Relaxed surfaces of SrSiN2 (P21/c)

Miller indices refer to the conventional cell with roughly a = 6.0 Å, b = 7.3 Å, c = 5.5 Å, beta = 113.5°. A slab's termination, or an adsorbate's site, needn't be the most stable one. Unless it was free, the lattice is the bulk crystal's, which may come from another functional.

A (100) slab with N2 added as an adsorbate (N18Si8Sr8), relaxed in r2SCAN with the first 18 atoms held:
34
Lattice="5.5092 0 0 0 7.2728 0 0 0 24.619" pbc="T T F"
Sr 2.872 4.019 6.638
Sr 0.117 6.89 6.638
N 1.484 1.698 7.155
N 4.238 1.939 7.155
N 0.326 4.348 7.168
N 3.08 6.561 7.168
Si 2.932 0.981 7.668
Si 0.177 2.656 7.668
Si 0.448 4.678 8.904
Si 3.203 6.231 8.904
N 2.986 0.619 9.429
N 0.232 3.018 9.429
N 1.995 5.169 9.492
N 4.75 5.74 9.492
Sr 0.499 0.607 10.2
Sr 3.253 3.029 10.2
Sr 0.591 4.243 11.919
Sr 3.346 6.666 11.919
N 4.601 1.533 12.631
N 1.848 2.101 12.62
N 3.609 4.256 12.689
N 0.856 6.656 12.689
Si 0.64 1.045 13.216
Si 3.392 2.595 13.214
Si 0.909 6.294 14.447
Si 3.661 4.616 14.45
N 3.512 2.926 14.949
N 0.762 0.712 14.951
N 5.11 5.337 14.96
N 2.356 5.577 14.964
Sr 3.722 0.392 15.479
Sr 0.965 3.257 15.507
N 0.955 4.93 17.897
N 0.936 5.787 18.58

A (100) slab with NH3 added as an adsorbate (H3N17Si8Sr8), relaxed in r2SCAN with the first 18 atoms held:
36
Lattice="5.5092 0 0 0 7.2728 0 0 0 24.619" pbc="T T F"
Sr 2.872 4.019 6.638
Sr 0.117 6.89 6.638
N 1.484 1.698 7.155
N 4.238 1.939 7.155
N 0.326 4.348 7.168
N 3.08 6.561 7.168
Si 2.932 0.981 7.668
Si 0.177 2.656 7.668
Si 0.448 4.678 8.904
Si 3.203 6.231 8.904
N 2.986 0.619 9.429
N 0.232 3.018 9.429
N 1.995 5.169 9.492
N 4.75 5.74 9.492
Sr 0.499 0.607 10.2
Sr 3.253 3.029 10.2
Sr 0.591 4.243 11.919
Sr 3.346 6.666 11.919
N 4.608 1.543 12.627
N 1.859 2.087 12.608
N 3.606 4.263 12.695
N 0.841 6.648 12.695
Si 0.643 1.045 13.214
Si 3.393 2.598 13.213
Si 3.64 4.62 14.456
Si 0.889 6.294 14.457
N 0.76 0.714 14.949
N 3.507 2.928 14.948
N 5.072 5.367 14.995
N 2.328 5.567 14.977
Sr 3.695 0.405 15.465
Sr 0.958 3.232 15.54
H 5.191 4.969 16.98
N 5.465 4.398 17.806
H 4.609 4.12 18.271
H 0.466 4.999 18.442
